Relaxed structures from a DFT study of Ti on Hf's site in a stack of monoclinic HfO2(001) between Ti3AlC(001) electrodes

They can include metastable forms and reference structures, such as a clean host or a free molecule. Learned potentials proposed many of the starting structures, and made any amorphous part.

A periodic cell (Al24C16Hf59O120Ti57, net moment 1.5 μB), relaxed in r2SCAN:
276
Lattice="11.465 0 0 0.1213 11.555 0 -0.1703 -0.0264 27.0617" pbc="T T T"
Al 5.246 0.037 0.017
Ti 5.601 3.119 0.005
Ti 2.569 6.071 0.043
Al 8.357 8.839 0.018
Al 10.983 0.033 0.058
Al 8.266 3.095 0.23
Al 5.412 5.793 0.214
Al 2.516 8.812 0.177
Ti 1.051 1.582 1.834
Ti 6.847 10.22 1.837
Ti 3.882 1.576 1.863
Ti 1.085 4.425 1.885
Ti 9.697 7.314 1.935
C 2.437 0.12 1.969
C 8.181 0.107 2.028
Ti 6.726 1.524 2.019
Ti 3.899 4.407 2.036
Ti 1.046 7.279 2.049
Ti 6.879 7.367 1.991
C 5.405 8.765 1.994
C 11.143 8.771 2.018
Ti 4.014 10.241 2.013
Ti 9.692 10.195 1.983
Ti 9.645 1.54 2.055
C 5.349 2.999 2.097
C 11.083 2.996 2.051
Ti 9.711 4.482 2.132
C 2.512 5.881 2.112
C 8.255 5.886 2.082
Ti 3.978 7.306 2.131
Ti 1.104 10.234 2.074
Ti 6.8 4.455 2.235
Ti 8.089 0.027 4.104
Al 5.305 0.104 4.119
Al 11.047 0.127 4.088
Ti 2.501 0.218 4.077
Al 2.479 2.991 4.135
Ti 11.198 3.041 4.146
Ti 11.061 8.69 4.117
Al 2.545 8.765 4.114
Al 8.267 8.767 4.12
Ti 5.498 8.851 4.104
Ti 5.253 2.906 4.183
Al 8.223 2.976 4.163
Ti 2.431 5.777 4.186
Al 5.375 5.891 4.183
Al 11.115 5.88 4.178
Ti 8.309 5.975 4.214
Ti 1.106 10.222 6.046
Ti 9.639 1.525 6.135
C 2.441 0.108 6.175
C 8.178 0.095 6.188
C 11.071 2.991 6.244
Ti 6.806 4.424 6.202
Ti 3.955 7.334 6.173
C 5.403 8.773 6.185
C 11.129 8.769 6.226
Ti 9.677 10.171 6.157
Ti 4.034 10.271 6.215
Ti 6.701 1.469 6.291
Ti 1.073 1.595 6.285
C 5.358 2.979 6.284
Ti 3.893 4.406 6.287
Ti 9.701 4.475 6.272
C 2.51 5.889 6.295
Ti 1.039 7.286 6.299
Ti 6.865 7.362 6.301
Ti 3.887 1.544 6.401
C 8.234 5.887 6.378
Ti 9.676 7.337 6.418
Ti 6.852 10.203 6.366
Ti 1.071 4.428 6.461
Al 11.002 0.026 8.05
Al 2.527 8.887 8.042
Al 8.239 2.901 8.065
Al 5.369 5.857 8.14
Ti 2.251 0.008 8.29
Ti 8.272 0.151 8.299
Al 2.547 3.066 8.311
Al 11.073 5.859 8.269
Ti 5.348 8.61 8.27
Al 5.276 0.063 8.355
Ti 11.069 2.739 8.384
Ti 5.316 3.183 8.363
Ti 2.615 6.166 8.446
Al 8.368 8.927 8.393
Ti 11.257 8.944 8.354
Ti 8.222 5.485 8.537
O 3.533 3.22 9.915
O 10.386 5.848 9.983
O 2.386 0.696 10.057
O 8.05 0.942 10.143
O 5.755 8.289 10.132
O 0.21 2.395 10.277
O 11.263 8.666 10.299
O 5.246 11.495 10.289
O 7.594 4.844 10.523
O 2.55 6.753 10.462
Hf 6.42 6.453 10.896
Hf 1.813 8.579 10.918
Hf 3.993 1.556 11.021
Hf 10.965 4.11 10.98
Hf 7.757 2.843 11.114
Hf 8.91 10.973 11.107
Ti 0.869 0.745 11.243
Hf 3.205 4.964 11.218
Hf 10.166 7.358 11.366
Hf 5.47 9.801 11.383
O 5.806 2.511 11.465
O 8.147 7.27 11.617
O 10.474 0.173 11.706
O 1.245 4.68 11.718
O 3.528 9.412 11.666
O 5.104 5.388 12.087
O 9.616 3.112 12.158
O 7.4 10.06 12.227
O 0.577 7.585 12.397
O 2.779 0.761 12.466
O 3.541 3.189 12.546
O 1.288 10.096 12.523
O 8.14 0.92 12.639
O 10.414 5.587 12.602
O 5.868 7.86 12.641
O 9.736 8.747 12.917
O 0.504 1.693 13.06
O 7.384 3.847 13.05
O 2.886 6.068 13.132
O 5.141 10.818 13.178
Hf 5.414 3.546 13.442
Hf 10.027 1.237 13.501
Hf 7.743 8.202 13.492
Hf 3.091 10.465 13.525
Hf 0.886 5.827 13.562
Hf 9.09 4.542 13.886
Hf 4.555 6.859 13.92
Hf 0.037 9.171 13.904
Hf 6.933 11.516 13.933
Hf 2.241 2.217 13.965
O 5.821 1.73 14.239
O 1.32 4.015 14.345
O 8.234 6.391 14.268
O 3.598 8.626 14.297
O 10.595 10.999 14.33
O 10.02 2.885 14.848
O 5.475 5.161 14.826
O 0.934 7.467 14.946
O 7.817 9.806 14.872
O 3.122 0.511 14.985
O 8.493 0.803 15.195
O 3.925 3.116 15.169
O 10.833 5.424 15.188
O 6.284 7.746 15.201
O 1.678 10.035 15.188
O 8.08 4.261 15.715
O 10.375 8.822 15.693
O 1.166 1.907 15.785
O 3.59 6.573 15.814
O 5.938 11.221 15.808
Hf 4.798 1.422 16.131
Hf 0.25 3.736 16.136
Hf 7.161 6.062 16.125
Hf 9.502 10.665 16.122
Hf 2.599 8.344 16.155
Hf 8.554 2.441 16.522
Hf 3.992 4.725 16.547
Hf 1.659 0.103 16.589
Hf 10.901 7.051 16.556
Hf 6.336 9.373 16.558
O 6.541 2.173 16.889
O 1.986 4.472 16.914
O 4.328 9.115 16.91
O 8.89 6.714 16.964
O 11.234 11.32 16.954
O 10.433 2.704 17.479
O 5.889 5.032 17.505
O 1.33 7.321 17.545
O 8.234 9.643 17.523
O 3.561 0.395 17.561
O 8.837 0.559 17.781
O 4.268 2.852 17.774
O 11.187 5.177 17.81
O 6.627 7.491 17.809
O 2.071 9.782 17.842
O 1.281 1.103 18.419
O 8.177 3.497 18.352
O 3.637 5.687 18.447
O 10.527 8.11 18.372
O 5.967 10.338 18.429
Hf 10.729 0.828 18.745
Hf 6.174 3.155 18.726
Hf 1.623 5.448 18.77
Hf 8.518 7.781 18.78
Hf 3.966 10.074 18.79
Hf 3.025 1.814 19.186
Hf 9.896 4.178 19.161
Hf 5.366 6.469 19.191
Hf 0.789 8.754 19.206
Hf 7.706 11.085 19.175
O 6.646 1.341 19.53
O 2.017 3.579 19.511
O 4.362 8.232 19.546
O 11.369 10.585 19.62
O 9.068 6.029 19.679
O 10.78 2.497 20.049
O 1.686 7.079 20.145
O 3.912 0.135 20.16
O 6.29 4.776 20.163
O 8.596 9.406 20.162
O 4.705 2.739 20.349
O 9.268 0.406 20.372
O 7.035 7.354 20.418
O 0.152 5.026 20.454
O 2.476 9.641 20.544
O 8.802 3.848 20.955
O 11.16 8.412 21.02
O 6.663 10.806 21.015
O 1.977 1.481 21.084
O 4.381 6.176 21.067
Hf 5.547 1.01 21.337
Hf 1.016 3.303 21.341
Hf 7.932 5.655 21.44
Hf 3.414 7.942 21.438
Hf 10.302 10.283 21.403
Hf 9.248 2.045 21.721
Hf 4.867 4.324 21.794
Hf 0.243 6.638 21.826
Hf 7.117 8.995 21.83
Hf 2.481 11.224 21.921
O 2.815 3.95 22.116
O 7.291 1.64 22.23
O 5.103 8.74 22.211
O 0.523 10.898 22.38
O 11.138 2.291 22.526
O 9.739 5.957 22.515
O 2.114 6.861 22.679
O 4.253 0.034 22.788
O 6.69 4.638 22.838
O 9.076 9.221 22.772
O 9.568 0.226 22.946
O 5.04 2.454 22.895
O 7.432 7.194 22.971
O 0.557 4.725 23.131
O 2.853 9.34 23.296
O 8.864 3.142 23.583
O 11.329 7.757 23.622
O 4.439 5.31 23.67
O 6.791 10.073 23.681
O 1.945 0.708 23.874
Hf 2.496 4.876 23.928
Hf -0.06 0.837 23.968
Hf 6.977 2.542 24.087
Hf 9.313 7.372 24.06
Hf 4.808 9.793 24.11
Hf 3.777 1.586 24.322
Hf 10.335 4.272 24.273
Hf 6.133 6.186 24.429
Hf 8.655 10.669 24.381
Hf 1.621 8.143 24.497
O 5.321 7.984 24.877
O 7.621 0.812 24.964
O 2.65 3.203 25.025
O 8.146 6.003 25.041
O 11.142 2.58 25.069
O 2.236 6.39 25.182
O 5.353 2.374 25.311
O 10.58 11.227 25.315
O 9.052 8.855 25.429
O 4.293 11.454 25.416
Al 10.862 5.808 26.949
Ti 5.145 8.491 26.913
Ti 2.505 11.437 26.936
Ti 7.888 0.371 26.991
Al 2.389 3.031 26.951
Ti 10.852 3.015 26.967
Ti 7.958 5.686 26.99
Ti 11.003 8.719 26.977

A periodic cell (Al24C16Hf59O120Ti57, net moment 0.5 μB), relaxed in r2SCAN:
276
Lattice="11.465 0 0 0.1213 11.555 0 -0.1703 -0.0264 27.0617" pbc="T T T"
Al 5.257 0.069 0.014
Ti 5.609 3.15 0
Ti 2.586 6.103 0.039
Al 8.364 8.869 0.018
Al 10.993 0.066 0.06
Al 8.276 3.126 0.224
Al 5.422 5.824 0.218
Al 2.527 8.845 0.168
Ti 1.067 1.621 1.831
Ti 6.855 10.259 1.834
Ti 3.897 1.608 1.861
Ti 1.094 4.468 1.872
Ti 9.712 7.347 1.929
C 8.192 0.143 2.026
C 2.448 0.155 1.972
Ti 6.739 1.562 2.016
C 11.093 3.034 2.032
Ti 3.908 4.439 2.035
Ti 1.062 7.32 2.045
Ti 6.892 7.407 1.989
C 5.416 8.801 1.998
C 11.155 8.807 2.011
Ti 9.699 10.226 1.98
Ti 4.023 10.274 2.011
Ti 9.658 1.575 2.058
C 5.361 3.035 2.095
Ti 9.72 4.52 2.126
C 2.525 5.918 2.106
C 8.264 5.923 2.085
Ti 3.992 7.342 2.134
Ti 1.114 10.271 2.07
Ti 6.809 4.493 2.235
Al 5.314 0.143 4.12
Ti 8.095 0.066 4.103
Al 11.061 0.165 4.079
Ti 2.52 0.259 4.08
Al 2.495 3.032 4.127
Ti 11.213 3.088 4.118
Ti 11.072 8.739 4.113
Al 2.559 8.81 4.116
Al 8.279 8.812 4.123
Ti 5.512 8.894 4.109
Ti 5.261 2.939 4.184
Al 8.227 3.019 4.154
Ti 2.447 5.819 4.179
Al 5.389 5.933 4.181
Al 11.128 5.929 4.166
Ti 8.32 6.027 4.213
Ti 9.65 1.574 6.096
Ti 1.118 10.277 6.055
C 8.188 0.146 6.185
C 2.456 0.155 6.184
Ti 1.086 1.645 6.25
C 11.086 3.049 6.197
Ti 6.818 4.472 6.196
Ti 9.711 4.525 6.239
Ti 3.974 7.38 6.172
C 5.42 8.821 6.191
C 11.144 8.822 6.224
Ti 9.691 10.226 6.17
Ti 4.047 10.318 6.237
Ti 6.707 1.512 6.29
C 5.369 3.026 6.285
Ti 3.9 4.449 6.283
C 2.522 5.936 6.274
Ti 1.063 7.348 6.287
Ti 6.89 7.418 6.314
Ti 3.902 1.585 6.421
Ti 1.077 4.484 6.434
C 8.248 5.935 6.376
Ti 9.691 7.391 6.41
Ti 6.865 10.256 6.386
Al 11.007 0.098 8.05
Al 8.249 2.965 8.041
Al 2.548 8.924 8.049
Al 5.394 5.9 8.123
Al 11.092 5.923 8.243
Ti 2.23 0.042 8.313
Ti 8.292 0.232 8.298
Ti 11.016 2.768 8.298
Al 2.539 3.11 8.285
Ti 5.374 8.648 8.283
Al 5.281 0.094 8.389
Ti 5.34 3.238 8.361
Ti 2.635 6.231 8.386
Al 8.396 8.987 8.414
Ti 11.288 9.017 8.364
Ti 8.29 5.557 8.541
O 3.38 3.297 9.944
O 10.284 5.914 9.93
O 2.284 0.68 10.139
O 5.766 8.277 10.139
O 7.965 0.928 10.165
O 0.151 2.566 10.19
O 11.291 8.673 10.297
O 5.214 11.483 10.316
O 2.539 6.69 10.409
O 7.577 4.811 10.528
Ti 0.421 0.763 10.563
Hf 6.408 6.43 10.909
Hf 3.926 1.557 10.986
Hf 10.864 4.217 10.963
Hf 1.818 8.53 10.952
Hf 7.724 2.818 11.128
Hf 8.847 10.946 11.087
Hf 3.172 4.95 11.291
O 5.756 2.521 11.436
Hf 10.143 7.405 11.368
Hf 5.462 9.781 11.409
O 8.129 7.245 11.624
O 10.461 0.06 11.663
O 1.171 4.712 11.698
O 3.541 9.353 11.666
O 9.609 3.101 12.131
O 5.083 5.367 12.105
O 7.408 10.017 12.23
O 0.556 7.53 12.383
O 3.487 3.211 12.545
O 3.098 0.722 12.58
O 10.351 5.591 12.588
O 5.862 7.807 12.642
O 1.332 9.975 12.563
O 8.185 0.877 12.653
O 0.552 1.649 12.937
O 9.729 8.716 12.942
O 7.359 3.786 13.058
O 2.856 6.041 13.143
O 5.202 10.627 13.28
Hf 5.377 3.49 13.447
Hf 10.122 1.199 13.463
Hf 7.724 8.164 13.504
Hf 3.108 10.428 13.54
Hf 0.845 5.785 13.569
Hf 2.213 2.134 13.916
Hf 9.065 4.496 13.884
Hf 4.551 6.821 13.931
Hf 0.05 9.135 13.919
Hf 6.957 11.477 13.953
O 5.807 1.67 14.222
O 1.308 3.97 14.322
O 8.212 6.348 14.27
O 3.586 8.567 14.311
O 10.621 10.975 14.333
O 10.014 2.836 14.818
O 5.466 5.113 14.828
O 0.922 7.42 14.948
O 7.823 9.757 14.888
O 3.101 0.453 15.039
O 8.489 0.752 15.214
O 3.925 3.069 15.159
O 10.815 5.38 15.177
O 6.27 7.707 15.205
O 1.672 9.985 15.211
O 1.122 1.844 15.74
O 8.08 4.222 15.715
O 10.376 8.789 15.708
O 3.586 6.527 15.825
O 5.966 11.202 15.843
Hf 4.787 1.379 16.129
Hf 0.252 3.685 16.114
Hf 7.155 6.023 16.128
Hf 9.502 10.631 16.127
Hf 2.6 8.304 16.162
Hf 8.548 2.394 16.513
Hf 3.987 4.675 16.541
Hf 1.654 0.063 16.597
Hf 10.894 7.014 16.557
Hf 6.332 9.341 16.563
O 6.533 2.155 16.881
O 1.978 4.422 16.909
O 4.324 9.09 16.914
O 8.882 6.68 16.966
O 11.228 11.28 16.97
O 10.427 2.67 17.466
O 5.882 4.997 17.506
O 1.323 7.287 17.546
O 8.232 9.613 17.532
O 3.561 0.361 17.583
O 8.833 0.531 17.79
O 4.261 2.818 17.772
O 11.183 5.145 17.803
O 6.622 7.457 17.81
O 2.069 9.75 17.855
O 1.277 1.095 18.41
O 8.175 3.464 18.35
O 3.63 5.652 18.445
O 10.523 8.077 18.376
O 5.967 10.294 18.445
Hf 10.726 0.805 18.743
Hf 6.172 3.128 18.719
Hf 1.617 5.42 18.762
Hf 8.512 7.757 18.78
Hf 3.963 10.051 18.796
Hf 3.023 1.788 19.188
Hf 9.891 4.153 19.151
Hf 5.356 6.439 19.185
Hf 0.783 8.728 19.206
Hf 7.703 11.058 19.176
O 6.638 1.313 19.525
O 2.017 3.557 19.514
O 4.353 8.201 19.544
O 11.373 10.565 19.629
O 9.066 6.006 19.68
O 10.776 2.478 20.045
O 1.68 7.055 20.144
O 3.909 0.111 20.172
O 6.289 4.754 20.164
O 8.595 9.383 20.167
O 4.703 2.719 20.348
O 9.268 0.384 20.376
O 7.031 7.334 20.418
O 0.149 5.006 20.452
O 2.476 9.62 20.552
O 8.8 3.83 20.954
O 11.155 8.394 21.023
O 6.665 10.79 21.021
O 1.97 1.46 21.085
O 4.378 6.153 21.066
Hf 5.547 0.992 21.334
Hf 1.018 3.287 21.338
Hf 7.931 5.636 21.436
Hf 3.417 7.923 21.435
Hf 10.305 10.267 21.405
Hf 9.25 2.028 21.715
Hf 4.868 4.306 21.791
Hf 0.243 6.619 21.821
Hf 7.116 8.978 21.827
Hf 2.483 11.206 21.924
O 2.816 3.929 22.123
O 7.292 1.628 22.227
O 5.1 8.727 22.213
O 0.524 10.883 22.391
O 11.137 2.28 22.524
O 9.735 5.94 22.524
O 2.112 6.852 22.678
O 4.252 0.026 22.792
O 6.69 4.623 22.843
O 9.073 9.211 22.776
O 9.569 0.216 22.949
O 5.045 2.44 22.892
O 7.431 7.183 22.969
O 0.558 4.718 23.128
O 2.852 9.336 23.302
O 8.867 3.132 23.58
O 11.327 7.743 23.62
O 4.439 5.306 23.667
O 6.791 10.066 23.682
O 1.948 0.708 23.881
Hf 2.495 4.877 23.924
Hf -0.058 0.833 23.968
Hf 6.977 2.542 24.076
Hf 9.311 7.374 24.056
Hf 4.808 9.794 24.109
Hf 3.779 1.59 24.32
Hf 10.334 4.268 24.264
Hf 6.128 6.189 24.428
Hf 8.65 10.669 24.38
Hf 1.615 8.143 24.493
O 5.325 7.987 24.88
O 7.617 0.813 24.963
O 2.653 3.208 25.028
O 8.137 6.018 25.046
O 11.151 2.584 25.064
O 2.242 6.395 25.177
O 5.354 2.4 25.307
O 10.574 11.24 25.326
O 9.063 8.862 25.429
O 4.308 11.467 25.416
Al 2.4 3.058 26.949
Al 10.87 5.838 26.935
Ti 5.158 8.518 26.913
Ti 2.511 11.473 26.94
Ti 7.903 0.398 26.988
Ti 10.864 3.036 26.957
Ti 7.965 5.72 26.995
Ti 11.007 8.759 26.967

A periodic cell (Al24C16Hf59O120Ti57, net moment 1.2 μB), relaxed in r2SCAN:
276
Lattice="11.465 0 0 0.1213 11.555 0 -0.1703 -0.0264 27.0617" pbc="T T T"
Al 5.252 0.066 0.013
Ti 5.603 3.146 -0.001
Ti 2.582 6.097 0.039
Al 8.358 8.865 0.016
Al 10.988 0.061 0.06
Al 8.271 3.123 0.224
Al 5.418 5.82 0.218
Al 2.521 8.841 0.167
Ti 1.06 1.617 1.83
Ti 6.849 10.254 1.832
Ti 3.891 1.604 1.861
Ti 1.089 4.462 1.872
Ti 9.706 7.344 1.93
C 8.186 0.138 2.025
C 2.442 0.152 1.972
Ti 6.733 1.558 2.015
C 11.088 3.03 2.033
Ti 3.903 4.436 2.034
Ti 1.056 7.315 2.044
Ti 6.886 7.402 1.987
C 5.41 8.797 1.996
C 11.15 8.803 2.011
Ti 9.694 10.223 1.979
Ti 4.018 10.271 2.01
Ti 9.652 1.571 2.056
C 5.356 3.031 2.095
Ti 9.716 4.517 2.126
C 2.519 5.913 2.106
C 8.259 5.919 2.084
Ti 3.985 7.338 2.132
Ti 1.109 10.267 2.07
Ti 6.804 4.488 2.234
Al 5.309 0.139 4.119
Ti 8.09 0.062 4.101
Al 11.055 0.161 4.079
Ti 2.513 0.255 4.08
Al 2.49 3.028 4.127
Ti 11.208 3.083 4.119
Ti 11.067 8.735 4.114
Al 2.553 8.806 4.115
Al 8.274 8.808 4.122
Ti 5.506 8.889 4.108
Ti 5.255 2.936 4.183
Al 8.222 3.015 4.153
Ti 2.441 5.815 4.179
Al 5.383 5.929 4.181
Al 11.123 5.924 4.166
Ti 8.315 6.022 4.213
Ti 9.644 1.569 6.097
Ti 1.113 10.272 6.056
C 2.451 0.15 6.184
C 8.182 0.142 6.183
C 11.08 3.045 6.197
Ti 6.812 4.467 6.196
Ti 9.705 4.52 6.239
Ti 3.968 7.376 6.172
C 5.415 8.816 6.19
C 11.137 8.817 6.225
Ti 9.687 10.224 6.168
Ti 4.042 10.314 6.235
Ti 6.699 1.507 6.288
Ti 1.078 1.639 6.252
C 5.363 3.022 6.284
Ti 3.895 4.446 6.283
C 2.517 5.932 6.274
Ti 1.057 7.342 6.289
Ti 6.882 7.412 6.313
Ti 3.895 1.582 6.418
Ti 1.072 4.479 6.434
C 8.241 5.93 6.377
Ti 9.684 7.386 6.411
Ti 6.859 10.251 6.381
Al 8.241 2.956 8.04
Al 2.542 8.92 8.048
Al 11.002 0.093 8.052
Al 5.387 5.895 8.126
Al 11.086 5.917 8.245
Ti 2.226 0.037 8.314
Ti 8.285 0.223 8.294
Ti 11.011 2.764 8.299
Al 2.535 3.107 8.285
Ti 5.368 8.646 8.281
Al 5.277 0.092 8.385
Ti 5.329 3.232 8.361
Ti 2.628 6.227 8.387
Al 8.388 8.987 8.405
Ti 11.283 9.012 8.364
Ti 8.283 5.542 8.543
O 3.387 3.294 9.939
O 10.284 5.911 9.933
O 2.285 0.681 10.138
O 5.765 8.278 10.137
O 7.969 0.936 10.16
O 0.152 2.562 10.191
O 11.285 8.664 10.297
O 5.217 11.482 10.316
O 2.536 6.692 10.411
O 7.58 4.818 10.531
Ti 0.423 0.759 10.567
Hf 6.407 6.433 10.908
Hf 3.928 1.555 10.986
Hf 10.869 4.214 10.962
Hf 1.816 8.531 10.952
Hf 7.725 2.825 11.126
Hf 8.844 10.953 11.086
Hf 3.175 4.95 11.287
O 5.758 2.522 11.435
Hf 10.146 7.398 11.375
Hf 5.461 9.78 11.409
O 8.131 7.252 11.617
O 10.46 0.056 11.663
O 1.174 4.712 11.698
O 3.54 9.355 11.665
O 9.609 3.102 12.13
O 5.084 5.366 12.104
O 7.409 10.018 12.227
O 0.559 7.53 12.386
O 3.487 3.209 12.542
O 3.1 0.721 12.581
O 10.354 5.588 12.59
O 5.863 7.806 12.64
O 1.331 9.975 12.562
O 8.185 0.877 12.652
O 0.552 1.647 12.932
O 9.73 8.712 12.947
O 7.36 3.786 13.058
O 2.859 6.038 13.142
O 5.203 10.626 13.28
Hf 5.377 3.49 13.445
Hf 10.122 1.198 13.462
Hf 7.725 8.164 13.503
Hf 3.108 10.427 13.54
Hf 0.848 5.784 13.57
Hf 2.213 2.132 13.915
Hf 9.066 4.495 13.884
Hf 4.552 6.82 13.931
Hf 0.051 9.133 13.921
Hf 6.957 11.476 13.953
O 5.807 1.669 14.22
O 1.308 3.968 14.322
O 8.211 6.347 14.267
O 3.586 8.565 14.31
O 10.621 10.975 14.334
O 10.014 2.834 14.818
O 5.466 5.111 14.828
O 0.922 7.419 14.949
O 7.823 9.756 14.887
O 3.101 0.452 15.038
O 8.489 0.752 15.213
O 3.924 3.067 15.158
O 10.816 5.379 15.177
O 6.27 7.706 15.204
O 1.672 9.984 15.211
O 1.12 1.841 15.738
O 8.082 4.221 15.715
O 10.377 8.789 15.709
O 3.586 6.526 15.824
O 5.966 11.201 15.843
Hf 4.787 1.378 16.128
Hf 0.252 3.683 16.113
Hf 7.155 6.022 16.127
Hf 9.502 10.63 16.127
Hf 2.6 8.303 16.162
Hf 8.548 2.393 16.512
Hf 3.987 4.674 16.54
Hf 1.654 0.061 16.597
Hf 10.894 7.012 16.558
Hf 6.332 9.34 16.562
O 6.533 2.155 16.88
O 1.978 4.421 16.908
O 4.324 9.089 16.913
O 8.882 6.68 16.965
O 11.228 11.278 16.97
O 10.426 2.669 17.465
O 5.882 4.997 17.505
O 1.323 7.286 17.546
O 8.232 9.612 17.532
O 3.56 0.36 17.582
O 8.833 0.53 17.789
O 4.261 2.816 17.771
O 11.182 5.144 17.803
O 6.621 7.456 17.809
O 2.069 9.749 17.855
O 1.276 1.094 18.409
O 8.174 3.462 18.35
O 3.63 5.65 18.444
O 10.523 8.075 18.377
O 5.966 10.293 18.444
Hf 10.725 0.803 18.743
Hf 6.172 3.127 18.718
Hf 1.617 5.418 18.762
Hf 8.512 7.756 18.779
Hf 3.963 10.049 18.795
Hf 3.023 1.787 19.188
Hf 9.89 4.152 19.15
Hf 5.356 6.438 19.185
Hf 0.783 8.726 19.206
Hf 7.703 11.057 19.175
O 6.637 1.312 19.524
O 2.017 3.556 19.514
O 4.353 8.199 19.543
O 11.373 10.564 19.629
O 9.065 6.004 19.68
O 10.775 2.477 20.044
O 1.68 7.053 20.145
O 3.908 0.109 20.171
O 6.289 4.752 20.164
O 8.594 9.381 20.167
O 4.702 2.718 20.348
O 9.267 0.383 20.375
O 7.031 7.332 20.418
O 0.149 5.004 20.452
O 2.475 9.618 20.551
O 8.8 3.829 20.954
O 11.155 8.392 21.023
O 6.664 10.789 21.02
O 1.969 1.458 21.084
O 4.377 6.152 21.065
Hf 5.546 0.99 21.334
Hf 1.016 3.285 21.338
Hf 7.93 5.634 21.436
Hf 3.415 7.921 21.434
Hf 10.304 10.265 21.404
Hf 9.249 2.026 21.714
Hf 4.866 4.304 21.791
Hf 0.243 6.618 21.821
Hf 7.114 8.977 21.826
Hf 2.482 11.204 21.924
O 2.815 3.928 22.122
O 7.291 1.627 22.226
O 5.099 8.726 22.211
O 0.522 10.881 22.39
O 11.135 2.278 22.523
O 9.735 5.939 22.526
O 2.112 6.85 22.677
O 4.25 0.024 22.791
O 6.689 4.621 22.843
O 9.072 9.208 22.776
O 9.567 0.213 22.948
O 5.043 2.439 22.892
O 7.429 7.182 22.969
O 0.557 4.715 23.128
O 2.852 9.334 23.301
O 8.865 3.129 23.58
O 11.326 7.741 23.619
O 4.439 5.304 23.667
O 6.789 10.065 23.681
O 1.946 0.704 23.882
Hf 2.495 4.873 23.924
Hf -0.06 0.83 23.967
Hf 6.974 2.541 24.076
Hf 9.31 7.375 24.055
Hf 4.807 9.792 24.108
Hf 3.777 1.588 24.319
Hf 10.331 4.266 24.264
Hf 6.129 6.186 24.427
Hf 8.647 10.668 24.38
Hf 1.615 8.14 24.491
O 5.321 7.983 24.878
O 7.614 0.812 24.963
O 2.652 3.205 25.028
O 8.141 6.014 25.044
O 11.149 2.581 25.063
O 2.234 6.39 25.178
O 5.352 2.394 25.307
O 10.574 11.235 25.324
O 9.058 8.86 25.428
O 4.305 11.464 25.416
Al 2.396 3.054 26.949
Al 10.866 5.834 26.935
Ti 5.153 8.514 26.911
Ti 2.507 11.468 26.939
Ti 7.897 0.396 26.987
Ti 10.858 3.032 26.957
Ti 7.962 5.716 26.993
Ti 11.001 8.755 26.969
